Relaxed structures: BiTeCl on WSi2N4

In the stack, the two sheets are strained by up to about 3% to share a cell.

The stack (Bi4Cl4N36Si18Te4W9), relaxed in r2SCAN+rVV10:
75
Lattice="8.5911 0 0 -4.2955 7.4401 0 0 0 27.5727" pbc="T T F"
N 1.432 0.827 6.981
N 4.296 0.827 6.981
N 7.159 0.827 6.981
N 0 3.307 6.981
N 2.864 3.307 6.981
N 5.727 3.307 6.981
N -1.432 5.787 6.981
N 1.432 5.787 6.981
N 4.296 5.787 6.981
Si 0 1.653 7.488
Si 2.864 1.653 7.488
Si 5.727 1.653 7.488
Si -1.432 4.133 7.487
Si 1.432 4.133 7.488
Si 4.296 4.133 7.488
Si -2.864 6.613 7.488
Si 0 6.613 7.488
Si 2.864 6.613 7.488
N 0 1.653 9.219
N 2.864 1.653 9.22
N 5.727 1.653 9.22
N -1.432 4.133 9.219
N 1.432 4.133 9.219
N 4.295 4.133 9.22
N -2.864 6.614 9.219
N 0 6.614 9.219
N 2.864 6.613 9.22
W 0 0 10.486
W 2.863 0 10.486
W 5.728 0 10.486
W -1.432 2.479 10.485
W 1.432 2.48 10.486
W 4.295 2.48 10.487
W -2.864 4.96 10.485
W 0 4.96 10.484
W 2.864 4.96 10.486
N -1.432 4.133 11.745
N 1.433 4.133 11.749
N 0 6.614 11.748
N 0 1.652 11.752
N 2.864 1.653 11.754
N 5.727 1.653 11.753
N 4.295 4.133 11.753
N -2.865 6.614 11.752
N 2.864 6.614 11.754
Si 0 1.654 13.485
Si 2.864 1.653 13.487
Si 5.728 1.654 13.486
Si -1.432 4.134 13.475
Si 1.431 4.133 13.48
Si 4.296 4.133 13.486
Si -2.863 6.613 13.485
Si 0 6.613 13.48
Si 2.863 6.613 13.488
N 1.431 0.826 13.99
N 4.296 0.825 13.989
N 7.159 0.828 13.99
N -0.001 3.309 13.973
N 2.862 3.308 13.99
N 5.73 3.308 13.983
N -1.431 5.785 13.973
N 1.429 5.785 13.981
N 4.297 5.786 13.99
Cl 0.312 2.645 17.21
Cl 4.602 2.649 17.204
Cl -1.842 6.375 17.21
Cl 2.461 6.373 17.205
Bi 0.311 0.17 18.803
Bi 4.605 0.172 18.805
Bi -1.839 3.889 18.807
Bi 2.459 3.889 18.805
Te 6.753 1.411 20.55
Te 0.31 5.13 20.549
Te 4.606 5.129 20.55
Te 2.459 1.411 20.55
